Relaxed structures: Fm-3m Au(100) on R-3m Ba2PCl(10-14)

10 cells of Au(100) on 2 of Ba2PCl(10-14), with [021] along [20-2-1]; the film is strained by +1.0% and −0.2% in the plane and −0.7% along its normal. The learned potential PET-MAD placed the film on the substrate, for up to three pairs of terminations. DFT then relaxed up to 6 Å on each side of the interface, with the rest of the substrate held and the rest of the film rigid, and the same atoms of each slab alone.

The interface (Au60Ba28Cl14P14), relaxed in r2SCAN+rVV10:
116
Lattice="0 9.1735 0 -9.2891 0 0 0 0 46.08" pbc="T T F"
Ba -6.969 2.247 6.705
Ba -2.325 2.247 6.705
P -4.649 4.255 6.824
P -0.005 4.255 6.824
Cl -9.285 8.939 6.807
Cl -4.64 8.939 6.807
Ba -6.97 6.428 6.882
Ba -2.326 6.428 6.882
Ba -4.648 4.469 9.92
Ba -0.003 4.469 9.92
Cl -6.965 2.025 9.969
Cl -2.321 2.025 9.969
P -6.969 6.609 10.007
P -2.325 6.609 10.007
Ba -4.644 8.75 10.12
Ba 0 8.75 10.12
Ba -6.967 6.79 13.184
Ba -2.322 6.79 13.184
Cl -4.645 4.354 13.287
Cl 0 4.354 13.287
P -4.645 8.941 13.287
P 0 8.941 13.287
Ba -6.967 1.918 13.39
Ba -2.322 1.918 13.39
Ba -4.645 9.142 16.447
Ba 0 9.142 16.447
P -6.967 2.119 16.55
P -2.322 2.119 16.55
Cl -6.967 6.706 16.55
Cl -2.322 6.706 16.55
Ba -4.645 4.269 16.653
Ba 0 4.269 16.653
Ba -6.967 2.32 19.711
Ba -2.322 2.32 19.711
P -4.645 4.47 19.814
P 0 4.47 19.814
Cl -4.645 9.057 19.814
Cl 0 9.057 19.814
Ba -6.967 6.621 19.916
Ba -2.322 6.621 19.916
Ba -4.654 4.618 22.897
Ba -0.007 4.619 22.902
Cl -6.973 2.094 23.132
P -6.979 6.802 23.139
P -2.332 6.799 23.134
Cl -2.343 2.098 23.153
Ba -4.658 8.857 23.44
Ba -0.011 8.866 23.426
Cl -0.015 4.127 25.891
Cl -4.691 4.152 25.897
Ba -6.951 6.486 26.383
Ba -2.343 6.565 26.361
Ba -6.99 1.946 26.497
Ba -2.392 2.034 26.516
P -0.036 8.885 26.805
P -4.669 8.856 26.854
Au -9.006 7.386 28.823
Au -0.316 1.153 28.863
Au -6.122 8.506 28.922
Au -3.273 0.019 28.951
Au -4.186 2.961 29.223
Au -1.422 3.836 29.176
Au -7.911 4.729 29.169
Au -5.153 5.618 29.191
Au -2.458 6.426 29.396
Au -6.868 2.142 29.464
Au -7.925 0.132 31.102
Au -2.326 1.842 31.052
Au -7.004 6.715 31.053
Au -1.412 8.419 31.087
Au -5.068 1.031 31.245
Au -8.947 2.843 31.208
Au -0.392 5.729 31.19
Au -4.249 7.5 31.243
Au -6.052 3.945 31.372
Au -3.262 4.652 31.36
Au -3.259 0.138 33.276
Au -0.492 1.026 33.252
Au -7.015 1.986 33.251
Au -4.181 2.865 33.3
Au -1.386 3.792 33.264
Au -7.95 4.771 33.261
Au -5.141 5.701 33.315
Au -2.306 6.578 33.256
Au -8.839 7.531 33.251
Au -6.069 8.42 33.273
Au -7.916 0.152 35.323
Au -5.129 1.07 35.323
Au -2.342 1.987 35.323
Au -8.845 2.904 35.323
Au -6.058 3.822 35.323
Au -3.271 4.739 35.323
Au -0.484 5.656 35.323
Au -6.987 6.574 35.323
Au -4.2 7.491 35.323
Au -1.413 8.408 35.323
Au -3.275 0.144 37.374
Au -0.488 1.062 37.374
Au -6.99 1.979 37.374
Au -4.203 2.897 37.374
Au -1.417 3.814 37.374
Au -7.919 4.731 37.374
Au -5.132 5.649 37.374
Au -2.346 6.566 37.374
Au -8.848 7.483 37.374
Au -6.061 8.401 37.374
Au -7.919 0.146 39.394
Au -5.132 1.063 39.394
Au -2.345 1.98 39.394
Au -8.848 2.898 39.394
Au -6.061 3.815 39.394
Au -3.274 4.733 39.394
Au -0.487 5.65 39.394
Au -6.99 6.567 39.394
Au -4.203 7.485 39.394
Au -1.416 8.402 39.394

The strained slab of Fm-3m Au(100) alone (Au60), relaxed in r2SCAN+rVV10:
60
Lattice="0 9.1735 0 -9.2891 0 0 0 0 24" pbc="T T F"
Au -3.277 0.145 6.905
Au -0.49 1.063 6.905
Au -6.993 1.98 6.905
Au -4.206 2.897 6.905
Au -1.419 3.815 6.905
Au -7.922 4.732 6.905
Au -5.135 5.649 6.905
Au -2.348 6.567 6.905
Au -8.851 7.484 6.905
Au -6.064 8.401 6.905
Au -7.922 0.145 8.907
Au -5.136 1.062 8.907
Au -2.349 1.98 8.907
Au -8.851 2.897 8.907
Au -6.064 3.814 8.907
Au -3.278 4.731 8.907
Au -0.491 5.649 8.907
Au -6.993 6.566 8.907
Au -4.207 7.484 8.907
Au -1.42 8.401 8.907
Au -3.278 0.145 10.964
Au -0.491 1.062 10.964
Au -6.993 1.98 10.964
Au -4.207 2.897 10.964
Au -1.42 3.814 10.964
Au -7.922 4.732 10.964
Au -5.136 5.649 10.964
Au -2.349 6.566 10.964
Au -8.851 7.484 10.964
Au -6.065 8.401 10.964
Au -7.921 0.145 13.018
Au -5.134 1.062 13.018
Au -2.348 1.98 13.018
Au -8.85 2.897 13.018
Au -6.063 3.814 13.018
Au -3.276 4.732 13.018
Au -0.49 5.649 13.018
Au -6.992 6.566 13.018
Au -4.205 7.484 13.018
Au -1.419 8.401 13.018
Au -3.28 0.137 15.07
Au -0.493 1.055 15.07
Au -6.995 1.972 15.07
Au -4.209 2.889 15.07
Au -1.422 3.807 15.07
Au -7.924 4.724 15.07
Au -5.138 5.641 15.07
Au -2.351 6.559 15.07
Au -8.853 7.476 15.07
Au -6.066 8.393 15.07
Au -7.924 0.139 17.09
Au -5.137 1.056 17.09
Au -2.35 1.973 17.09
Au -8.853 2.89 17.09
Au -6.066 3.808 17.09
Au -3.279 4.725 17.09
Au -0.493 5.643 17.09
Au -6.995 6.56 17.09
Au -4.208 7.477 17.09
Au -1.422 8.395 17.09
